Relaxed structures from a DFT study of Al(CH3)3 adsorbed on Al/Co-terminated CoAl(110) precovered with 14.3 Al per nm²

They can include metastable forms and reference structures, such as a clean host or a free molecule. Learned potentials proposed many of the starting structures, and made any amorphous part.

A slab (Al45Co32), relaxed in rev-vdW-DF2 with the first 32 atoms held:
77
Lattice="9.8332 0 0 -3.2777 9.2708 0 0 0 22.5" pbc="T T F"
Al 0 0 6
Co 2.458 0 6
Al 4.917 0 6
Co 7.375 0 6
Co -0.819 2.318 6
Al 1.639 2.318 6
Co 4.097 2.318 6
Al 6.555 2.318 6
Al -1.639 4.635 6
Co 0.819 4.635 6
Al 3.278 4.635 6
Co 5.736 4.635 6
Co -2.458 6.953 6
Al 0 6.953 6
Co 2.458 6.953 6
Al 4.917 6.953 6
Co 0.819 1.159 8.007
Al 3.278 1.159 8.007
Co 5.736 1.159 8.007
Al 8.194 1.159 8.007
Al 0 3.477 8.007
Co 2.458 3.477 8.007
Al 4.917 3.477 8.007
Co 7.375 3.477 8.007
Co -0.819 5.794 8.007
Al 1.639 5.794 8.007
Co 4.097 5.794 8.007
Al 6.555 5.794 8.007
Al -1.639 8.112 8.007
Co 0.819 8.112 8.007
Al 3.278 8.112 8.007
Co 5.736 8.112 8.007
Al 0.005 0 10.017
Co 2.458 0 10.012
Co -0.819 2.317 10.007
Al 1.636 2.314 10.016
Co 4.097 2.318 10.008
Al 6.558 2.321 10.015
Co 0.816 4.638 10.002
Al 3.28 4.639 10.015
Co 5.736 4.636 10.011
Al 8.19 4.635 10.016
Al 4.918 6.949 10.016
Co -2.458 6.953 10.01
Al -0.002 6.958 10.017
Co 2.458 6.953 10.007
Al 1.636 9.267 10.016
Co 4.101 9.269 10.002
Al 3.283 1.167 12.025
Co 5.75 1.151 12.019
Al 8.209 1.155 12.014
Al -0.013 3.48 12.013
Co 2.446 3.487 12.019
Al 4.912 3.47 12.025
Co -0.821 5.794 12.04
Al 1.63 5.806 12.014
Al 6.565 5.807 12.039
Al -1.649 8.098 12.038
Al 3.285 8.101 12.013
Co 5.736 8.111 12.04
Co 0.833 1.145 12.064
Co 7.363 3.49 12.06
Co 4.114 5.788 12.06
Co 0.802 8.12 12.064
Al 6.657 2.165 14.02
Al 1.539 2.477 14.021
Al 3.1 4.681 14.02
Al 1.822 9.23 14.021
Al -1.541 4.662 14.063
Al -0.002 6.848 14.064
Al 4.909 7.055 14.063
Al 6.458 9.234 14.064
Al 2.477 0.026 14.604
Al 5.72 4.613 14.616
Al 4.098 2.319 14.729
Al -0.817 2.312 15.041
Al 2.452 6.953 15.041

A slab (Al45Co32), relaxed in rev-vdW-DF2 with the first 32 atoms held:
77
Lattice="9.8332 0 0 -3.2777 9.2708 0 0 0 22.5" pbc="T T F"
Al 0 0 6
Co 2.458 0 6
Al 4.917 0 6
Co 7.375 0 6
Co -0.819 2.318 6
Al 1.639 2.318 6
Co 4.097 2.318 6
Al 6.555 2.318 6
Al -1.639 4.635 6
Co 0.819 4.635 6
Al 3.278 4.635 6
Co 5.736 4.635 6
Co -2.458 6.953 6
Al 0 6.953 6
Co 2.458 6.953 6
Al 4.917 6.953 6
Co 0.819 1.159 8.007
Al 3.278 1.159 8.007
Co 5.736 1.159 8.007
Al 8.194 1.159 8.007
Al 0 3.477 8.007
Co 2.458 3.477 8.007
Al 4.917 3.477 8.007
Co 7.375 3.477 8.007
Co -0.819 5.794 8.007
Al 1.639 5.794 8.007
Co 4.097 5.794 8.007
Al 6.555 5.794 8.007
Al -1.639 8.112 8.007
Co 0.819 8.112 8.007
Al 3.278 8.112 8.007
Co 5.736 8.112 8.007
Co 7.371 0.003 10.004
Al 1.646 2.328 10.024
Co 4.093 2.316 10.005
Al 6.552 2.318 10.023
Co 9.008 2.319 9.995
Co 0.82 4.631 10.005
Al 3.28 4.639 10.049
Co 5.735 4.644 10.008
Al 8.191 4.637 10.022
Al 0.002 6.95 10.023
Al 4.912 6.947 10.039
Co -2.454 6.951 10.004
Co 2.467 6.955 10.007
Co -0.816 9.266 9.995
Al 1.641 9.269 10.022
Al 6.553 9.267 9.986
Co 0.801 1.132 11.971
Al 3.267 1.115 11.999
Al 8.19 1.166 12.014
Al -0.038 3.451 12
Al 4.898 3.486 11.964
Al 1.655 5.78 11.964
Al 6.551 5.833 12.012
Al -1.63 8.109 12.014
Al 3.317 8.12 12.012
Co 5.767 8.155 12.023
Co 5.717 1.16 12.082
Co 2.437 3.447 12.124
Co 7.357 3.487 12.057
Co -0.811 5.777 12.082
Co 0.835 8.099 12.057
Co 4.109 5.811 12.184
Al 1.54 2.177 13.965
Al 6.621 2.258 14.034
Al -0.076 6.994 14.034
Al 0.045 0.063 14.062
Al 7.97 4.828 14.111
Al 5.137 7.261 14.143
Al 1.897 9.123 14.112
Al 4.04 2.37 14.414
Al 0.89 4.598 14.414
Al 5.246 4.732 14.367
Al 2.715 6.524 14.367
Al 2.63 0.013 14.98
Al -0.863 2.483 14.979

A slab (Al46C3Co32H9), relaxed in rev-vdW-DF2 with the first 32 atoms held:
90
Lattice="9.8332 0 0 -3.2777 9.2708 0 0 0 25" pbc="T T F"
Al 0 0 6
Co 2.458 0 6
Al 4.917 0 6
Co 7.375 0 6
Co -0.819 2.318 6
Al 1.639 2.318 6
Co 4.097 2.318 6
Al 6.555 2.318 6
Al -1.639 4.635 6
Co 0.819 4.635 6
Al 3.278 4.635 6
Co 5.736 4.635 6
Co -2.458 6.953 6
Al 0 6.953 6
Co 2.458 6.953 6
Al 4.917 6.953 6
Co 0.819 1.159 8.007
Al 3.278 1.159 8.007
Co 5.736 1.159 8.007
Al 8.194 1.159 8.007
Al 0 3.477 8.007
Co 2.458 3.477 8.007
Al 4.917 3.477 8.007
Co 7.375 3.477 8.007
Co -0.819 5.794 8.007
Al 1.639 5.794 8.007
Co 4.097 5.794 8.007
Al 6.555 5.794 8.007
Al -1.639 8.112 8.007
Co 0.819 8.112 8.007
Al 3.278 8.112 8.007
Co 5.736 8.112 8.007
Co -0.814 2.311 9.987
Al 1.64 2.308 10.024
Co 4.106 2.326 9.989
Al 6.559 2.322 10.013
Co 0.819 4.64 10
Al 3.272 4.639 10.024
Co 5.734 4.642 10.003
Al 8.187 4.637 10.017
Co 7.369 6.948 10.003
Al 0 6.955 10.033
Co 2.45 6.957 10.019
Al 4.915 6.954 10.026
Al -3.268 9.27 10.029
Co -0.818 9.262 10.006
Al 1.642 9.265 10.031
Co 4.1 9.269 10.003
Al 3.317 1.194 11.946
Al -0.008 3.454 11.949
Co 5.764 1.175 12.047
Al 8.23 1.165 11.975
Al 4.918 3.487 12.008
Co 7.352 3.49 12.046
Al 1.613 5.807 12.042
Co 4.09 5.79 12.047
Al -1.678 8.057 12.007
Al 3.282 8.111 12.031
Co 0.887 1.104 12.138
Co 2.446 3.476 12.056
Co -0.821 5.774 12.056
Al 6.564 5.806 12.055
Co 0.777 8.133 12.135
Co 5.724 8.121 12.064
Al 3.113 4.701 14.036
Al 6.867 2.11 14.076
Al 1.318 2.6 14.112
Al -1.393 4.458 14.056
Al -0.096 6.839 14.145
Al 4.949 7.011 14.075
Al 1.863 9.262 14.064
Al 2.431 0.124 14.241
Al 9.563 0.119 14.156
Al 5.796 4.551 14.538
Al 4.085 2.334 14.557
Al 2.419 6.96 15.034
Al 8.996 2.325 15.71
Al -2.086 8.265 16.328
H 7.202 5.718 16.747
H 2.252 1.295 17.186
C 7.098 6.664 17.296
C 2.068 0.283 17.573
H 6.036 6.781 17.57
C 8.885 2.415 17.68
H -0.242 9.131 17.894
H 8.166 3.192 17.983
H 8.547 1.456 18.103
H 0.028 2.659 18.124
H -2.151 6.591 18.229
H 1.436 0.374 18.473

A slab (Al46C3Co32H9), relaxed in rev-vdW-DF2 with the first 32 atoms held:
90
Lattice="9.8332 0 0 -3.2777 9.2708 0 0 0 25" pbc="T T F"
Al 0 0 6
Co 2.458 0 6
Al 4.917 0 6
Co 7.375 0 6
Co -0.819 2.318 6
Al 1.639 2.318 6
Co 4.097 2.318 6
Al 6.555 2.318 6
Al -1.639 4.635 6
Co 0.819 4.635 6
Al 3.278 4.635 6
Co 5.736 4.635 6
Co -2.458 6.953 6
Al 0 6.953 6
Co 2.458 6.953 6
Al 4.917 6.953 6
Co 0.819 1.159 8.007
Al 3.278 1.159 8.007
Co 5.736 1.159 8.007
Al 8.194 1.159 8.007
Al 0 3.477 8.007
Co 2.458 3.477 8.007
Al 4.917 3.477 8.007
Co 7.375 3.477 8.007
Co -0.819 5.794 8.007
Al 1.639 5.794 8.007
Co 4.097 5.794 8.007
Al 6.555 5.794 8.007
Al -1.639 8.112 8.007
Co 0.819 8.112 8.007
Al 3.278 8.112 8.007
Co 5.736 8.112 8.007
Al 0.012 0 10.017
Co -0.818 2.316 9.982
Al 1.643 2.31 10.022
Co 4.097 2.318 10.01
Al 6.553 2.324 10.011
Co 0.82 4.639 9.998
Al 3.276 4.636 10.03
Co 5.733 4.643 10.012
Al 8.185 4.639 10.013
Al 4.915 6.95 10.024
Al -0.002 6.954 10.023
Co 2.458 6.953 10.014
Co 7.373 6.954 10.009
Co -0.817 9.263 10.013
Al 1.641 9.269 10.023
Co 4.098 9.268 9.993
Al 3.285 1.157 12.015
Co 5.75 1.173 12.042
Al 8.212 1.167 11.957
Al -0.013 3.457 11.951
Al 4.915 3.481 12.019
Co 7.351 3.496 12.046
Co -0.817 5.776 12.047
Al 1.626 5.797 12.03
Al 3.296 8.113 12.027
Co 5.737 8.126 12.031
Co 0.854 1.135 12.083
Co 2.447 3.467 12.066
Co 4.101 5.79 12.077
Al 6.573 5.814 12.053
Al -1.662 8.087 12.053
Co 0.81 8.113 12.062
Al 4.979 7.038 14.048
Al 1.819 9.233 14.025
Al 9.571 0.134 14.079
Al 6.851 2.113 14.067
Al 1.343 2.543 14.088
Al -1.399 4.478 14.059
Al 3.109 4.676 14.051
Al -0.065 6.871 14.077
Al 2.403 0.078 14.536
Al 4.097 2.316 14.589
Al 5.804 4.56 14.581
Al 2.456 6.962 15.003
Al -0.814 2.32 15.687
Al 5.577 8.144 16.466
H -1.984 6.896 16.809
H 6.616 0.149 17.056
C 7.111 7.391 17.457
C 4.037 8.738 17.565
C -0.734 2.506 17.654
H -0.321 3.498 17.895
H 3.46 7.857 17.9
H -2.2 8.187 18.016
H -0.085 1.749 18.122
H 8.101 2.431 18.11
H 6.755 6.655 18.198
H 4.403 9.238 18.477

A slab (Al46C3Co32H9), relaxed in rev-vdW-DF2 with the first 32 atoms held:
90
Lattice="9.8332 0 0 -3.2777 9.2708 0 0 0 25" pbc="T T F"
Al 0 0 6
Co 2.458 0 6
Al 4.917 0 6
Co 7.375 0 6
Co -0.819 2.318 6
Al 1.639 2.318 6
Co 4.097 2.318 6
Al 6.555 2.318 6
Al -1.639 4.635 6
Co 0.819 4.635 6
Al 3.278 4.635 6
Co 5.736 4.635 6
Co -2.458 6.953 6
Al 0 6.953 6
Co 2.458 6.953 6
Al 4.917 6.953 6
Co 0.819 1.159 8.007
Al 3.278 1.159 8.007
Co 5.736 1.159 8.007
Al 8.194 1.159 8.007
Al 0 3.477 8.007
Co 2.458 3.477 8.007
Al 4.917 3.477 8.007
Co 7.375 3.477 8.007
Co -0.819 5.794 8.007
Al 1.639 5.794 8.007
Co 4.097 5.794 8.007
Al 6.555 5.794 8.007
Al -1.639 8.112 8.007
Co 0.819 8.112 8.007
Al 3.278 8.112 8.007
Co 5.736 8.112 8.007
Co 2.452 0.005 10.018
Co 7.381 -0.001 9.997
Co -0.82 2.318 10.022
Al 1.632 2.313 10.017
Co 4.097 2.319 10.003
Al 6.561 2.321 10.024
Co 0.811 4.637 9.994
Al 3.289 4.641 10.001
Co 5.742 4.63 10.019
Al 8.19 4.633 10.034
Al 4.927 6.945 10.016
Co -2.457 6.951 10.015
Al -0.006 6.963 10.017
Co 2.458 6.953 9.982
Al -3.276 9.268 10.028
Al 1.631 9.269 10.007
Co 5.76 1.121 12.011
Al 8.207 1.138 12.034
Al 3.308 1.18 12.033
Al 4.901 3.439 12.044
Al -0.003 3.493 12.043
Co 2.452 3.508 11.98
Al 1.651 5.812 11.958
Al 3.276 8.083 11.955
Co 0.828 1.149 12.078
Co 7.355 3.472 12.1
Co -0.8 5.804 12.056
Co 4.135 5.769 12.055
Al 6.573 5.81 12.057
Al -1.647 8.091 12.053
Co 0.793 8.141 12.063
Co 5.726 8.098 12.06
Al 1.688 2.42 13.948
Al 6.578 2.139 14.04
Al 3.067 4.765 14.014
Al -1.549 4.741 14.095
Al 0.25 6.777 14.075
Al 4.7 7.116 14.073
Al 1.905 9.104 14.061
Al 6.497 9.159 14.095
Al 5.695 4.634 14.564
Al -0.729 9.22 14.567
Al -0.766 2.333 14.864
Al 4.152 2.234 15.137
Al 2.488 6.912 15.648
Al 2.132 3.618 16.239
C 3.824 2.553 17.246
H 4.802 2.029 17.274
H 0.181 4.656 17.554
C 2.578 7.127 17.62
H 3.153 1.913 17.84
H 4.026 3.484 17.805
C 1.014 3.987 17.815
H 2.925 8.15 17.837
H 3.292 6.433 18.09
H 1.598 6.989 18.102
H 0.588 3.043 18.195
H 1.593 4.451 18.627

A slab (Al46C3Co32H9), relaxed in rev-vdW-DF2 with the first 32 atoms held:
90
Lattice="9.8332 0 0 -3.2777 9.2708 0 0 0 25" pbc="T T F"
Al 0 0 6
Co 2.458 0 6
Al 4.917 0 6
Co 7.375 0 6
Co -0.819 2.318 6
Al 1.639 2.318 6
Co 4.097 2.318 6
Al 6.555 2.318 6
Al -1.639 4.635 6
Co 0.819 4.635 6
Al 3.278 4.635 6
Co 5.736 4.635 6
Co -2.458 6.953 6
Al 0 6.953 6
Co 2.458 6.953 6
Al 4.917 6.953 6
Co 0.819 1.159 8.007
Al 3.278 1.159 8.007
Co 5.736 1.159 8.007
Al 8.194 1.159 8.007
Al 0 3.477 8.007
Co 2.458 3.477 8.007
Al 4.917 3.477 8.007
Co 7.375 3.477 8.007
Co -0.819 5.794 8.007
Al 1.639 5.794 8.007
Co 4.097 5.794 8.007
Al 6.555 5.794 8.007
Al -1.639 8.112 8.007
Co 0.819 8.112 8.007
Al 3.278 8.112 8.007
Co 5.736 8.112 8.007
Co 2.45 0 10.013
Al 4.908 0.001 10.022
Co 7.378 0.001 9.998
Co -0.82 2.317 10.014
Al 1.636 2.319 10.023
Co 4.098 2.318 10.01
Al 6.557 2.316 10.03
Co 0.816 4.636 9.994
Al 3.284 4.635 10.012
Co 5.744 4.635 10.012
Al 8.191 4.633 10.024
Al 4.923 6.946 10.013
Co -2.457 6.952 10.009
Al -0.004 6.965 10.018
Co 2.457 6.954 9.982
Al -3.276 9.27 10.022
Al 8.201 1.148 12.03
Al 3.274 1.165 12.014
Al -0.005 3.494 12.027
Co 2.467 3.494 12.043
Al 4.922 3.477 12.019
Co -0.807 5.8 12.03
Al 1.641 5.814 11.957
Co 4.123 5.778 12.047
Al 3.263 8.093 11.951
Co 5.719 8.109 12.047
Co 5.731 1.145 12.066
Co 0.823 1.15 12.061
Co 7.37 3.479 12.077
Al 6.568 5.818 12.053
Al -1.655 8.082 12.053
Co 0.785 8.137 12.084
Al 1.542 2.473 14.025
Al -1.58 4.723 14.047
Al 6.65 2.173 14.051
Al 2.984 4.847 14.067
Al 0.216 6.75 14.08
Al 4.689 7.128 14.059
Al 1.951 9.067 14.089
Al 6.5 9.185 14.077
Al -0.727 9.244 14.536
Al 4.095 2.318 14.589
Al 5.641 4.675 14.581
Al -0.812 2.321 15.005
Al 2.462 6.96 15.688
Al -0.742 5.657 16.465
H 7.141 7.368 16.814
H 1.217 3.982 17.057
C -1.972 6.841 17.458
C 0.34 4.41 17.566
C 2.615 7.099 17.654
H -0.294 3.57 17.903
H 3.409 7.825 17.892
H -1.4 7.602 18.017
H 2.885 6.136 18.11
H 1.684 7.453 18.124
H 7.294 6.253 18.2
H 0.687 4.927 18.476

A slab (Al46C3Co32H9), relaxed in rev-vdW-DF2 with the first 32 atoms held:
90
Lattice="9.8332 0 0 -3.2777 9.2708 0 0 0 25" pbc="T T F"
Al 0 0 6
Co 2.458 0 6
Al 4.917 0 6
Co 7.375 0 6
Co -0.819 2.318 6
Al 1.639 2.318 6
Co 4.097 2.318 6
Al 6.555 2.318 6
Al -1.639 4.635 6
Co 0.819 4.635 6
Al 3.278 4.635 6
Co 5.736 4.635 6
Co -2.458 6.953 6
Al 0 6.953 6
Co 2.458 6.953 6
Al 4.917 6.953 6
Co 0.819 1.159 8.007
Al 3.278 1.159 8.007
Co 5.736 1.159 8.007
Al 8.194 1.159 8.007
Al 0 3.477 8.007
Co 2.458 3.477 8.007
Al 4.917 3.477 8.007
Co 7.375 3.477 8.007
Co -0.819 5.794 8.007
Al 1.639 5.794 8.007
Co 4.097 5.794 8.007
Al 6.555 5.794 8.007
Al -1.639 8.112 8.007
Co 0.819 8.112 8.007
Al 3.278 8.112 8.007
Co 5.736 8.112 8.007
Al 4.921 0 10.021
Al 1.639 2.314 10.006
Co 4.097 2.313 10.011
Al 6.553 2.323 10.026
Co 9.008 2.319 9.991
Co 0.816 4.639 10.001
Al 3.277 4.636 10.021
Co 5.737 4.639 10.012
Al 8.187 4.639 10.024
Al 4.918 6.949 10.025
Co -2.456 6.958 10.013
Al 0 6.952 10.015
Co 2.462 6.951 10.01
Al -3.275 9.267 10.006
Co -0.818 9.265 10.002
Co 4.098 9.27 10.006
Co 0.819 1.149 12.008
Al 3.262 1.131 12.026
Al 8.206 1.172 11.99
Al -0.02 3.471 11.983
Co 2.442 3.456 12.034
Al 4.909 3.473 12.009
Al 1.632 5.794 12.034
Al 6.578 5.822 12.041
Al -1.631 8.12 12.05
Co 0.833 8.098 12.022
Al 3.296 8.104 12.028
Co 5.731 1.165 12.079
Co 7.346 3.508 12.078
Co -0.81 5.801 12.062
Co 4.109 5.775 12.067
Co 5.746 8.122 12.051
Al 9.759 0.056 14.019
Al 1.479 2.421 14.014
Al 3.094 4.643 14.029
Al 1.742 9.185 14.023
Al 6.813 2.103 14.086
Al -1.431 4.589 14.086
Al -0.065 6.97 14.077
Al 4.953 7.043 14.06
Al 5.774 4.576 14.532
Al 4.145 2.305 14.608
Al 2.446 0.062 15.041
Al 2.481 6.922 14.997
Al -0.765 2.325 15.409
Al 0.244 0.153 16.67
H 3.218 0.001 17.089
C 2.212 0.368 17.379
C -0.632 2.044 17.518
H 6.203 7.086 17.544
H 4.76 8.116 17.548
H -0.495 3.142 17.563
H 2.355 1.419 17.673
C 5.839 8.102 17.767
H 8.19 1.813 17.883
H 0.08 1.702 18.293
H -1.266 9.036 18.285
H 5.971 8.283 18.847
